Relaxed structures: I4122 CdAs2(100) on P4/nmm AgLaOS(001)

3 cells of CdAs2(100) on 7 of AgLaOS(001), with [01-1] along [120]; the film is strained by +4.5% and −2.5% in the plane and −1.1% along its normal. The learned potential PET-MAD placed the film on the substrate, for up to three pairs of terminations. DFT then relaxed up to 6 Å on each side of the interface, with the rest of the substrate held and the rest of the film rigid, and the same atoms of each slab alone.

The strained slab of I4122 CdAs2(100) alone (72 As and 36 Cd atoms), relaxed in r2SCAN+rVV10:
108
Lattice="4.0521 8.1043 0 -12.1564 4.0521 0 0 0 38.4" pbc="T T F"
Cd -3.28 5.028 7.54
As -7.149 10.807 7.822
As -1.55 3.123 7.888
Cd 2.635 7.739 7.925
As -5.055 6.832 7.964
Cd -9.321 6.859 9.187
As -2.581 1.425 9.319
As -4.118 8.672 9.281
As -10.712 4.511 9.484
As -5.385 4.951 9.542
As -8.017 9.238 9.543
As -1.188 4.89 9.563
As -0.633 0.941 10.821
As -5.956 8.844 10.893
As -3.305 4.941 10.956
Cd -2.716 7.553 11.31
Cd -9.383 3.27 11.533
Cd 0.057 3.46 11.451
Cd -6.631 6.343 11.465
Cd 2.673 6.498 11.493
Cd -3.974 2.489 11.627
As -6.707 2.866 11.979
As -9.398 6.924 12.012
As 0.011 6.955 11.965
As -6.127 4.699 13.495
As -9.998 5.107 13.491
As -0.543 5.107 13.491
As -8.828 8.751 13.495
As 0.627 8.751 13.495
As -3.244 9.16 13.491
As -8.065 4.905 14.977
As 1.39 4.905 14.977
As -1.312 8.958 14.977
Cd 0.693 2.345 15.439
Cd -4.652 3.411 15.435
Cd -2.009 6.397 15.439
Cd -7.354 7.463 15.435
Cd 2.101 7.463 15.435
Cd -4.71 10.45 15.439
As -1.983 2.878 15.923
As -4.684 6.93 15.923
As -7.386 10.982 15.923
As -2.569 1.055 17.445
As -10.854 4.699 17.449
As -1.399 4.699 17.449
As -5.27 5.107 17.445
As -4.101 8.751 17.449
As -7.972 9.16 17.445
As -0.636 0.853 18.931
As -3.338 4.905 18.931
As -6.039 8.958 18.931
Cd -4.035 2.345 19.393
Cd -9.38 3.411 19.389
Cd 0.075 3.411 19.389
Cd -6.736 6.397 19.393
Cd 2.719 6.397 19.393
Cd -2.627 7.463 19.389
As -6.711 2.878 19.878
As -9.412 6.93 19.878
As 0.043 6.93 19.878
As -6.127 4.699 21.403
As -9.998 5.107 21.4
As -0.543 5.107 21.4
As -8.828 8.751 21.403
As 0.627 8.751 21.403
As -3.244 9.16 21.4
As -8.065 4.905 22.886
As 1.39 4.905 22.886
As -1.312 8.958 22.886
Cd 0.693 2.345 23.347
Cd -4.652 3.411 23.344
Cd -2.009 6.397 23.347
Cd -7.354 7.463 23.344
Cd 2.101 7.463 23.344
Cd -4.71 10.45 23.347
As -1.983 2.878 23.832
As -4.684 6.93 23.832
As -7.386 10.982 23.832
As -2.569 1.055 25.354
As -10.854 4.699 25.357
As -1.399 4.699 25.357
As -5.27 5.107 25.354
As -4.101 8.751 25.357
As -7.972 9.16 25.354
As -0.634 0.852 26.822
As -3.336 4.904 26.822
As -6.037 8.956 26.822
Cd -9.24 3.396 27.123
Cd 0.215 3.396 27.123
Cd -2.486 7.448 27.123
Cd -3.974 2.357 27.418
Cd -6.676 6.41 27.418
Cd 2.779 6.409 27.418
As -6.667 2.978 27.858
As -9.368 7.03 27.858
As 0.087 7.03 27.858
As -9.93 5.046 29.222
As -0.475 5.046 29.222
As -3.176 9.098 29.222
As -6.105 4.785 29.435
As -8.806 8.837 29.435
As 0.649 8.837 29.435
Cd 1.065 2.618 30.833
As -8.078 5.157 30.843
As 1.377 5.157 30.843
Cd -1.636 6.67 30.833
As -1.324 9.209 30.843
Cd -4.338 10.723 30.833
